Relaxed structures from a DFT study of Pd on Al's site at the antiphase boundary on (110) in NiAl (Pm-3m)

They can include metastable forms and reference structures, such as a clean host or a free molecule. Learned potentials proposed many of the starting structures, and made any amorphous part.

A guest at one site (Al71Ni72Pd), relaxed in r2SCAN:
144
Lattice="0 8.1003 0 -8.5917 0 0 -1.4319 -2.842 24.3886" pbc="T T T"
Ni -8.598 2.439 0.946
Ni -5.732 2.44 0.946
Al -7.164 0.414 0.952
Al -4.299 0.415 0.953
Al -1.438 0.414 0.953
Ni -2.868 2.441 0.952
Al -7.165 4.466 0.952
Al -4.3 4.467 0.952
Al -1.438 4.467 0.952
Ni -8.597 6.49 0.961
Ni -5.732 6.49 0.96
Ni -2.869 6.491 0.959
Ni -8.597 0.407 2.973
Ni -5.733 0.407 2.973
Ni -2.869 0.405 2.981
Al -7.164 2.435 2.968
Al -4.3 2.434 2.971
Al -1.437 2.434 2.971
Ni -8.597 4.457 2.975
Ni -5.733 4.457 2.976
Ni -2.869 4.459 2.979
Al -7.165 6.484 2.985
Al -4.303 6.484 2.984
Al -1.434 6.484 2.984
Al -7.165 0.41 5.004
Al -4.306 0.409 5.009
Al -1.432 0.409 5.009
Ni -8.597 2.437 4.976
Ni -5.732 2.437 4.976
Ni -2.869 2.434 4.99
Al -7.165 4.461 5.006
Al -4.305 4.461 5.01
Al -1.433 4.461 5.01
Ni -8.591 6.489 5.018
Ni -5.738 6.488 5.018
Ni -2.868 6.485 5
Ni -2.87 0.406 7.034
Al -7.164 2.428 6.988
Al -4.293 2.429 7.003
Al -1.445 2.429 7.002
Ni -2.869 4.464 7.036
Al -7.165 6.481 7.045
Al -4.305 6.478 7.023
Al -1.433 6.478 7.023
Ni -8.581 0.403 7.054
Ni -5.749 0.402 7.054
Ni -8.583 4.464 7.059
Ni -5.747 4.463 7.059
Ni -8.627 2.403 8.936
Ni -5.704 2.403 8.937
Ni -2.87 6.447 9.023
Al -4.3 0.37 9.058
Al -1.438 0.37 9.058
Ni -2.87 2.399 9.054
Al -7.165 4.375 9.137
Al -4.298 4.425 9.064
Al -1.44 4.426 9.065
Ni -8.591 6.441 9.052
Ni -5.74 6.442 9.052
Al -7.165 0.421 9.162
Al -4.368 2.403 11.006
Al -1.371 2.404 11.006
Al -4.264 6.43 11.035
Al -1.474 6.431 11.035
Al -7.166 6.453 11.043
Ni -8.714 0.259 11.105
Ni -5.616 0.258 11.106
Ni -2.869 0.394 11.066
Pd -7.166 2.339 11.135
Ni -2.869 4.392 11.083
Ni -8.64 4.48 11.105
Ni -5.691 4.48 11.104
Ni -7.165 -0.352 13.193
Ni -4.269 -0.364 13.221
Ni -1.468 -0.365 13.222
Al -8.568 1.671 13.188
Al -5.761 1.67 13.187
Al -2.868 1.677 13.199
Ni -4.322 3.682 13.193
Ni -1.415 3.683 13.192
Al -8.61 5.745 13.245
Al -5.718 5.745 13.244
Al -2.869 5.687 13.248
Ni -7.164 3.792 13.277
Al -8.598 -0.354 15.202
Al -5.73 -0.354 15.201
Al -2.868 -0.35 15.218
Ni -7.164 1.662 15.218
Ni -4.313 1.673 15.191
Ni -1.423 1.673 15.192
Al -8.601 3.694 15.216
Al -5.728 3.694 15.216
Al -2.868 3.685 15.198
Ni -7.164 5.719 15.234
Ni -4.293 5.718 15.234
Ni -1.443 5.718 15.234
Ni -7.163 -0.389 17.226
Ni -4.299 -0.383 17.234
Ni -1.438 -0.384 17.235
Al -8.598 1.642 17.241
Al -5.73 1.643 17.241
Al -2.869 1.646 17.231
Ni -7.164 3.662 17.238
Ni -4.299 3.663 17.227
Ni -1.438 3.663 17.228
Al -8.597 5.694 17.252
Al -5.731 5.694 17.253
Al -2.869 5.693 17.254
Al -8.595 -0.383 19.262
Al -5.733 -0.384 19.261
Al -2.869 -0.384 19.263
Ni -7.165 1.643 19.266
Ni -4.299 1.64 19.266
Ni -1.438 1.639 19.264
Al -8.598 3.665 19.263
Al -5.731 3.666 19.263
Al -2.868 3.665 19.261
Ni -7.165 5.691 19.274
Ni -4.3 5.691 19.279
Ni -1.438 5.692 19.277
Al -8.596 -2.411 21.294
Al -5.733 -2.411 21.293
Al -2.869 -2.411 21.295
Ni -7.164 -0.383 21.288
Ni -4.301 -0.384 21.288
Ni -1.436 -0.384 21.288
Al -8.597 1.641 21.289
Al -5.733 1.64 21.288
Al -2.868 1.64 21.289
Ni -7.164 3.667 21.291
Ni -4.301 3.665 21.29
Ni -1.437 3.666 21.291
Ni -7.164 -2.418 23.317
Ni -4.301 -2.418 23.316
Ni -1.437 -2.416 23.318
Al -8.596 -0.392 23.312
Al -5.732 -0.392 23.313
Al -2.87 -0.392 23.313
Ni -7.164 1.632 23.314
Ni -4.3 1.632 23.311
Ni -1.437 1.632 23.314
Al -8.597 3.657 23.317
Al -5.733 3.657 23.318
Al -2.868 3.657 23.318

A guest at one site (Al71Ni72Pd), relaxed in r2SCAN:
144
Lattice="0 8.1003 0 -8.5917 0 0 -1.4319 -2.842 24.3886" pbc="T T T"
Al -7.165 0.424 0.945
Al -4.3 0.424 0.947
Al -1.437 0.424 0.947
Ni -8.596 2.449 0.951
Ni -5.733 2.448 0.95
Ni -2.869 2.451 0.956
Al -7.164 4.474 0.956
Al -4.303 4.475 0.955
Al -1.434 4.475 0.955
Ni -8.595 6.498 0.955
Ni -5.735 6.5 0.955
Ni -2.868 6.499 0.96
Ni -8.595 0.424 2.96
Ni -5.734 0.423 2.96
Ni -2.868 0.424 2.972
Al -7.164 2.45 2.977
Al -4.306 2.452 2.974
Al -1.431 2.452 2.974
Ni -8.59 4.474 2.986
Ni -5.739 4.474 2.987
Ni -2.869 4.476 2.971
Al -7.164 6.502 2.983
Al -4.307 6.501 2.981
Al -1.43 6.501 2.98
Al -7.165 0.437 4.991
Al -4.292 0.436 4.99
Al -1.444 0.435 4.991
Ni -8.59 2.47 5.004
Ni -5.739 2.47 5.004
Ni -2.868 2.468 4.977
Al -7.165 4.487 5.022
Al -4.303 4.487 5.002
Al -1.434 4.487 5.002
Ni -8.584 6.51 5.017
Ni -5.744 6.511 5.018
Ni -2.869 6.505 4.986
Ni -5.671 0.45 6.959
Ni -8.656 0.451 6.961
Al -4.284 2.465 7.004
Al -1.453 2.465 7.005
Ni -8.59 4.491 7.043
Ni -5.74 4.491 7.044
Ni -2.869 4.494 7.02
Al -4.292 6.505 7.012
Al -1.445 6.505 7.012
Ni -2.868 0.436 7.058
Al -7.165 2.416 7.056
Al -7.165 6.561 7.089
Ni -2.87 2.393 9.049
Ni -8.66 2.497 9.022
Ni -5.672 2.497 9.021
Ni -2.869 6.488 9.043
Pd -7.164 0.38 9.089
Al -4.363 0.392 9.068
Al -1.375 0.393 9.067
Al -7.165 4.446 9.066
Al -4.271 4.436 9.068
Al -1.467 4.436 9.068
Ni -8.683 6.378 9.051
Ni -5.647 6.377 9.051
Al -7.166 2.343 10.977
Al -4.302 2.42 11.041
Al -1.437 2.421 11.041
Al -7.166 6.522 10.976
Ni -2.87 0.386 11.059
Ni -8.579 4.425 11.071
Ni -5.752 4.426 11.072
Ni -2.869 4.42 11.097
Al -4.279 6.442 11.051
Al -1.46 6.442 11.051
Ni -8.692 0.361 11.175
Ni -5.639 0.361 11.175
Ni -7.166 -0.377 13.201
Ni -4.293 -0.398 13.216
Ni -1.445 -0.399 13.217
Al -8.602 1.641 13.246
Al -5.727 1.641 13.246
Al -2.868 1.629 13.234
Ni -7.165 3.652 13.183
Ni -4.302 3.67 13.201
Ni -1.436 3.669 13.202
Al -8.581 5.689 13.218
Al -5.748 5.689 13.218
Al -2.869 5.679 13.254
Al -8.596 -0.387 15.21
Al -5.733 -0.388 15.21
Al -2.869 -0.391 15.218
Ni -7.164 1.639 15.222
Ni -4.298 1.638 15.226
Ni -1.439 1.639 15.227
Al -8.593 3.662 15.203
Al -5.735 3.662 15.203
Al -2.869 3.663 15.209
Ni -7.164 5.688 15.225
Ni -4.313 5.685 15.22
Ni -1.424 5.686 15.22
Ni -7.164 -0.411 17.236
Ni -4.301 -0.414 17.238
Ni -1.436 -0.414 17.238
Al -8.597 1.619 17.248
Al -5.732 1.62 17.248
Al -2.869 1.619 17.25
Ni -7.165 3.639 17.231
Ni -4.302 3.639 17.233
Ni -1.434 3.64 17.232
Al -8.595 5.669 17.248
Al -5.734 5.669 17.248
Al -2.869 5.668 17.243
Al -8.596 -0.401 19.266
Al -5.733 -0.401 19.265
Al -2.869 -0.401 19.265
Ni -7.165 1.623 19.271
Ni -4.3 1.624 19.276
Ni -1.437 1.623 19.275
Al -8.596 3.648 19.264
Al -5.733 3.648 19.263
Al -2.869 3.649 19.262
Ni -7.164 5.673 19.272
Ni -4.301 5.674 19.27
Ni -1.438 5.673 19.269
Al -8.597 -2.419 21.29
Al -5.732 -2.419 21.291
Al -2.869 -2.419 21.291
Ni -7.164 -0.393 21.291
Ni -4.3 -0.392 21.29
Ni -1.437 -0.392 21.291
Al -8.596 1.632 21.295
Al -5.734 1.632 21.294
Al -2.868 1.632 21.295
Ni -7.164 3.659 21.29
Ni -4.3 3.658 21.29
Ni -1.438 3.659 21.29
Ni -7.164 -2.417 23.31
Ni -4.3 -2.418 23.313
Ni -1.437 -2.417 23.309
Al -8.597 -0.391 23.314
Al -5.732 -0.392 23.315
Al -2.869 -0.392 23.316
Ni -7.163 1.633 23.32
Ni -4.3 1.632 23.317
Ni -1.438 1.633 23.32
Al -8.596 3.657 23.315
Al -5.732 3.658 23.317
Al -2.869 3.657 23.317

A guest at one site (Al71Ni72Pd), relaxed in r2SCAN:
144
Lattice="0 8.1003 0 -8.5917 0 0 -1.4319 -2.842 24.3886" pbc="T T T"
Ni -8.595 2.444 0.936
Ni -5.735 2.444 0.936
Ni -2.869 2.446 0.944
Al -4.306 4.472 0.95
Al -1.432 4.472 0.95
Al -7.165 0.419 0.956
Al -4.306 0.418 0.951
Al -1.432 0.418 0.951
Al -7.165 4.469 0.952
Ni -8.591 6.494 0.969
Ni -5.739 6.494 0.97
Ni -2.869 6.495 0.955
Ni -8.587 0.417 2.99
Ni -5.742 0.417 2.991
Ni -2.869 0.41 2.964
Al -7.164 2.448 2.965
Al -4.287 2.448 2.951
Al -1.451 2.447 2.951
Ni -8.588 4.477 2.984
Ni -5.742 4.477 2.984
Ni -2.869 4.482 2.963
Al -7.165 6.498 2.998
Al -4.307 6.498 2.978
Al -1.431 6.499 2.979
Ni -8.681 2.458 4.895
Ni -5.648 2.457 4.894
Al -4.291 0.426 5.001
Al -1.447 0.426 5
Ni -2.869 2.459 5.006
Al -4.291 4.49 4.996
Al -1.447 4.49 4.997
Ni -8.582 6.512 5.008
Ni -5.747 6.512 5.008
Ni -2.869 6.509 4.978
Al -7.165 0.493 5.068
Al -7.165 4.422 5.064
Ni -2.869 0.469 7.044
Pd -7.165 2.466 7
Al -4.364 2.462 7.017
Al -1.374 2.462 7.017
Ni -2.87 4.471 7.042
Ni -8.678 4.578 7.041
Ni -5.653 4.577 7.042
Al -7.165 6.509 7.028
Al -4.269 6.513 7.027
Al -1.47 6.514 7.027
Ni -8.671 0.361 7.055
Ni -5.658 0.359 7.056
Al -7.165 0.447 9.023
Ni -2.87 2.431 9.032
Al -7.165 4.4 9.005
Al -4.288 0.397 9.084
Al -1.451 0.397 9.085
Ni -8.657 2.417 9.124
Ni -5.675 2.417 9.123
Al -4.295 4.456 9.077
Al -1.444 4.456 9.076
Ni -8.589 6.478 9.052
Ni -5.743 6.477 9.053
Ni -2.87 6.474 9.077
Al -7.166 2.427 11.045
Al -7.166 6.475 11.03
Al -4.31 6.474 11.045
Al -1.43 6.474 11.046
Ni -8.586 0.392 11.069
Ni -5.744 0.392 11.07
Ni -2.87 0.382 11.095
Al -4.288 2.425 11.052
Al -1.451 2.424 11.053
Ni -8.586 4.447 11.06
Ni -5.746 4.447 11.061
Ni -2.868 4.449 11.085
Ni -7.164 -0.384 13.201
Ni -4.307 -0.383 13.204
Ni -1.431 -0.383 13.203
Al -8.595 1.635 13.237
Al -5.733 1.635 13.237
Al -2.868 1.635 13.244
Ni -7.164 3.667 13.2
Ni -4.303 3.67 13.2
Ni -1.435 3.669 13.201
Al -8.593 5.684 13.231
Al -5.735 5.685 13.232
Al -2.868 5.69 13.237
Al -8.595 -0.391 15.208
Al -5.733 -0.392 15.208
Al -2.868 -0.392 15.207
Ni -7.164 1.634 15.223
Ni -4.301 1.633 15.224
Ni -1.435 1.633 15.224
Al -8.596 3.659 15.208
Al -5.733 3.659 15.207
Al -2.868 3.659 15.207
Ni -7.164 5.686 15.219
Ni -4.301 5.684 15.22
Ni -1.434 5.685 15.22
Ni -7.163 -0.421 17.234
Ni -4.3 -0.42 17.232
Ni -1.436 -0.42 17.232
Al -8.596 1.612 17.248
Al -5.733 1.612 17.247
Al -2.869 1.612 17.247
Ni -7.164 3.629 17.234
Ni -4.3 3.631 17.234
Ni -1.436 3.63 17.235
Al -8.596 5.661 17.246
Al -5.732 5.661 17.246
Al -2.869 5.662 17.245
Al -8.596 -0.406 19.26
Al -5.731 -0.406 19.261
Al -2.869 -0.406 19.261
Ni -7.164 1.618 19.272
Ni -4.3 1.62 19.272
Ni -1.437 1.619 19.272
Al -8.596 3.645 19.265
Al -5.733 3.644 19.264
Al -2.868 3.644 19.264
Ni -7.164 5.671 19.271
Ni -4.301 5.67 19.271
Ni -1.438 5.67 19.271
Al -8.597 -2.423 21.29
Al -5.732 -2.422 21.292
Al -2.869 -2.423 21.292
Ni -7.165 -0.394 21.282
Ni -4.3 -0.396 21.285
Ni -1.437 -0.395 21.282
Al -8.597 1.629 21.29
Al -5.732 1.628 21.292
Al -2.869 1.628 21.292
Ni -7.164 3.656 21.294
Ni -4.3 3.654 21.293
Ni -1.438 3.655 21.294
Ni -7.166 -2.423 23.314
Ni -4.3 -2.423 23.316
Ni -1.435 -2.423 23.314
Al -8.597 -0.397 23.306
Al -5.733 -0.398 23.308
Al -2.868 -0.397 23.308
Ni -7.165 1.627 23.312
Ni -4.3 1.629 23.316
Ni -1.435 1.628 23.312
Al -8.596 3.653 23.32
Al -5.735 3.653 23.32
Al -2.866 3.653 23.32

A guest at one site (Al71Ni72Pd), relaxed in r2SCAN:
144
Lattice="0 8.1003 0 -8.5917 0 0 -1.4319 -2.842 24.3886" pbc="T T T"
Al -4.29 0.408 0.942
Al -1.448 0.408 0.942
Ni -5.661 2.438 0.856
Ni -0.077 2.438 0.857
Al -4.291 4.47 0.943
Al -1.447 4.47 0.944
Ni -2.869 6.489 0.934
Al -7.165 0.469 1.011
Ni -2.869 2.439 0.972
Al -7.165 4.408 1.013
Ni -8.586 6.488 0.958
Ni -5.744 6.488 0.958
Ni -8.675 0.326 2.976
Ni -5.654 0.325 2.976
Ni -2.869 0.438 2.979
Pd -7.165 2.438 2.978
Al -4.369 2.44 2.978
Al -1.368 2.44 2.978
Ni -2.869 4.439 2.979
Ni -5.658 4.548 2.984
Ni -8.673 4.551 2.984
Al -7.165 6.491 2.981
Al -4.268 6.489 2.979
Al -1.47 6.49 2.979
Al -7.165 0.485 4.947
Al -4.292 0.422 5.017
Al -1.447 0.423 5.018
Ni -2.869 2.451 4.982
Al -7.165 4.425 4.953
Al -4.289 4.484 5.02
Al -1.45 4.484 5.02
Ni -8.588 6.504 5
Ni -5.743 6.504 5
Ni -2.869 6.504 5.024
Ni -8.671 2.459 5.097
Ni -5.658 2.459 5.095
Ni -8.588 0.433 7.026
Ni -5.742 0.433 7.027
Al -7.165 2.456 7.039
Al -4.288 2.456 7.046
Al -1.45 2.456 7.046
Ni -8.589 4.493 7.028
Ni -5.743 4.493 7.029
Al -7.165 6.508 7.01
Al -4.305 6.506 7.03
Al -1.433 6.507 7.031
Ni -2.87 0.428 7.053
Ni -2.869 4.497 7.057
Ni -8.592 6.481 9.042
Ni -5.739 6.481 9.043
Al -7.165 0.407 9.064
Al -4.306 0.405 9.067
Al -1.432 0.405 9.067
Ni -8.596 2.431 9.065
Ni -5.734 2.43 9.064
Ni -2.869 2.432 9.059
Al -7.165 4.455 9.066
Al -4.306 4.458 9.068
Al -1.432 4.458 9.069
Ni -2.87 6.482 9.057
Al -7.165 2.428 11.043
Al -4.301 2.428 11.043
Al -1.438 2.428 11.043
Al -7.165 6.478 11.036
Al -4.304 6.479 11.037
Al -1.435 6.479 11.036
Ni -8.595 0.397 11.076
Ni -5.735 0.397 11.075
Ni -2.868 0.397 11.071
Ni -8.595 4.445 11.077
Ni -5.734 4.446 11.076
Ni -2.869 4.448 11.073
Ni -7.164 -0.377 13.197
Ni -4.301 -0.376 13.195
Ni -1.437 -0.377 13.196
Al -8.596 1.642 13.236
Al -5.732 1.642 13.236
Al -2.868 1.641 13.234
Ni -7.164 3.672 13.201
Ni -4.299 3.673 13.201
Ni -1.438 3.674 13.201
Al -8.595 5.691 13.233
Al -5.732 5.692 13.233
Al -2.869 5.692 13.232
Al -8.596 -0.386 15.202
Al -5.731 -0.386 15.203
Al -2.869 -0.386 15.202
Ni -7.163 1.639 15.222
Ni -4.299 1.639 15.22
Ni -1.437 1.639 15.221
Al -8.596 3.665 15.207
Al -5.733 3.665 15.208
Al -2.868 3.664 15.208
Ni -7.163 5.692 15.219
Ni -4.3 5.69 15.219
Ni -1.437 5.691 15.219
Ni -7.164 -0.414 17.225
Ni -4.3 -0.415 17.228
Ni -1.437 -0.415 17.225
Al -8.597 1.618 17.244
Al -5.731 1.617 17.245
Al -2.869 1.617 17.246
Ni -7.163 3.636 17.237
Ni -4.3 3.636 17.235
Ni -1.437 3.635 17.237
Al -8.596 5.666 17.242
Al -5.732 5.667 17.245
Al -2.869 5.666 17.245
Al -8.597 -0.404 19.254
Al -5.732 -0.404 19.255
Al -2.868 -0.404 19.255
Ni -7.166 1.62 19.268
Ni -4.301 1.623 19.273
Ni -1.436 1.622 19.268
Al -8.596 3.646 19.266
Al -5.735 3.646 19.266
Al -2.866 3.646 19.265
Ni -7.166 5.671 19.267
Ni -4.3 5.671 19.272
Ni -1.435 5.67 19.267
Al -8.596 -2.422 21.292
Al -5.738 -2.424 21.29
Al -2.864 -2.424 21.29
Ni -7.166 -0.396 21.271
Ni -4.301 -0.396 21.28
Ni -1.436 -0.396 21.271
Al -8.597 1.627 21.293
Al -5.738 1.629 21.291
Al -2.864 1.629 21.291
Ni -7.171 3.655 21.302
Ni -4.3 3.654 21.286
Ni -1.431 3.655 21.301
Ni -7.173 -2.43 23.326
Ni -4.301 -2.434 23.299
Ni -1.427 -2.43 23.325
Al -8.596 -0.4 23.299
Al -5.72 -0.4 23.294
Al -2.881 -0.4 23.294
Ni -7.175 1.63 23.328
Ni -4.3 1.634 23.3
Ni -1.427 1.63 23.328
Al -5.737 3.649 23.313
Al -2.865 3.65 23.313
Al -8.597 3.65 23.332

A guest at one site (Al71Ni72Pd), relaxed in r2SCAN:
144
Lattice="0 8.1003 0 -8.5917 0 0 -1.4319 -2.842 24.3886" pbc="T T T"
Pd -7.164 0.417 0.953
Al -4.367 0.416 0.954
Al -1.37 0.417 0.954
Ni -2.87 2.418 0.956
Ni -5.655 2.527 0.954
Ni -0.084 2.528 0.954
Al -7.165 4.467 0.954
Al -4.268 4.467 0.954
Al -1.47 4.467 0.954
Ni -5.654 6.406 0.956
Ni -0.083 6.407 0.956
Ni -2.869 6.517 0.955
Al -7.165 2.384 2.92
Al -7.165 6.546 2.922
Ni -2.869 0.414 2.967
Al -4.291 2.445 2.99
Al -1.447 2.445 2.989
Ni -8.586 4.463 2.978
Ni -5.744 4.463 2.979
Ni -2.869 4.463 3.004
Al -4.29 6.484 2.99
Al -1.447 6.485 2.99
Ni -8.669 0.413 3.077
Ni -5.661 0.413 3.075
Al -7.165 0.421 5.023
Al -4.29 0.422 5.03
Al -1.449 0.421 5.031
Ni -8.586 2.451 4.988
Ni -5.743 2.451 4.989
Ni -2.869 2.455 5.015
Al -7.165 4.472 4.992
Al -4.306 4.471 5.012
Al -1.433 4.472 5.012
Ni -8.586 6.49 4.99
Ni -5.743 6.491 4.989
Ni -2.869 6.488 5.014
Ni -2.869 0.434 7.049
Al -7.165 2.452 7.025
Al -4.306 2.454 7.028
Al -1.432 2.454 7.027
Ni -8.591 4.484 7.027
Ni -5.739 4.484 7.028
Ni -2.869 4.483 7.043
Al -7.165 6.503 7.025
Al -4.306 6.501 7.027
Al -1.432 6.501 7.027
Ni -8.596 0.434 7.058
Ni -5.735 0.434 7.057
Ni -2.87 6.48 9.049
Al -7.165 0.405 9.075
Al -4.302 0.405 9.073
Al -1.437 0.406 9.073
Ni -8.596 2.43 9.055
Ni -5.735 2.43 9.055
Ni -2.87 2.431 9.051
Al -7.165 4.455 9.063
Al -4.303 4.455 9.063
Al -1.435 4.455 9.062
Ni -8.596 6.481 9.053
Ni -5.735 6.48 9.053
Al -7.165 2.43 11.04
Al -4.302 2.429 11.039
Al -1.438 2.428 11.039
Al -7.165 6.477 11.038
Al -4.301 6.478 11.037
Al -1.438 6.478 11.037
Ni -8.596 0.396 11.081
Ni -5.734 0.397 11.08
Ni -2.869 0.397 11.076
Ni -8.597 4.447 11.07
Ni -5.732 4.448 11.069
Ni -2.869 4.448 11.069
Ni -7.164 -0.379 13.2
Ni -4.299 -0.378 13.198
Ni -1.438 -0.379 13.199
Al -8.596 1.642 13.236
Al -5.732 1.641 13.236
Al -2.868 1.642 13.235
Ni -7.164 3.675 13.196
Ni -4.302 3.674 13.197
Ni -1.437 3.674 13.196
Al -8.597 5.692 13.231
Al -5.731 5.692 13.231
Al -2.869 5.691 13.231
Al -8.597 -0.385 15.204
Al -5.731 -0.385 15.205
Al -2.869 -0.386 15.206
Ni -7.163 1.64 15.224
Ni -4.299 1.64 15.222
Ni -1.437 1.64 15.223
Al -8.596 3.664 15.203
Al -5.732 3.665 15.205
Al -2.869 3.664 15.204
Ni -7.164 5.691 15.213
Ni -4.3 5.689 15.216
Ni -1.437 5.69 15.213
Ni -7.165 -0.415 17.229
Ni -4.3 -0.413 17.233
Ni -1.435 -0.414 17.229
Al -8.596 1.617 17.248
Al -5.735 1.618 17.248
Al -2.866 1.617 17.248
Ni -7.166 3.636 17.229
Ni -4.3 3.635 17.233
Ni -1.435 3.636 17.229
Al -8.596 5.668 17.236
Al -5.732 5.667 17.238
Al -2.868 5.667 17.238
Al -8.596 -0.403 19.263
Al -5.738 -0.401 19.261
Al -2.863 -0.401 19.26
Ni -7.171 1.623 19.282
Ni -4.301 1.623 19.267
Ni -1.431 1.623 19.281
Al -8.596 3.648 19.263
Al -5.737 3.647 19.261
Al -2.863 3.646 19.261
Ni -7.167 5.672 19.252
Ni -4.3 5.674 19.261
Ni -1.435 5.672 19.253
Al -8.596 -2.42 21.277
Al -5.72 -2.42 21.269
Al -2.881 -2.42 21.27
Ni -7.175 -0.387 21.3
Ni -4.3 -0.384 21.274
Ni -1.427 -0.388 21.3
Al -8.597 1.631 21.308
Al -5.737 1.63 21.288
Al -2.864 1.631 21.289
Ni -4.301 3.648 21.275
Ni -7.174 3.653 21.301
Ni -1.427 3.653 21.3
Ni -7.09 -2.42 23.218
Ni -1.51 -2.42 23.22
Ni -4.3 -2.422 23.329
Al -5.722 -0.391 23.304
Al -2.879 -0.39 23.305
Ni -7.176 1.629 23.318
Ni -4.3 1.629 23.291
Ni -1.424 1.629 23.318
Al -5.723 3.648 23.306
Al -2.879 3.648 23.305
Al -8.597 -0.452 23.373
Al -8.597 3.711 23.375
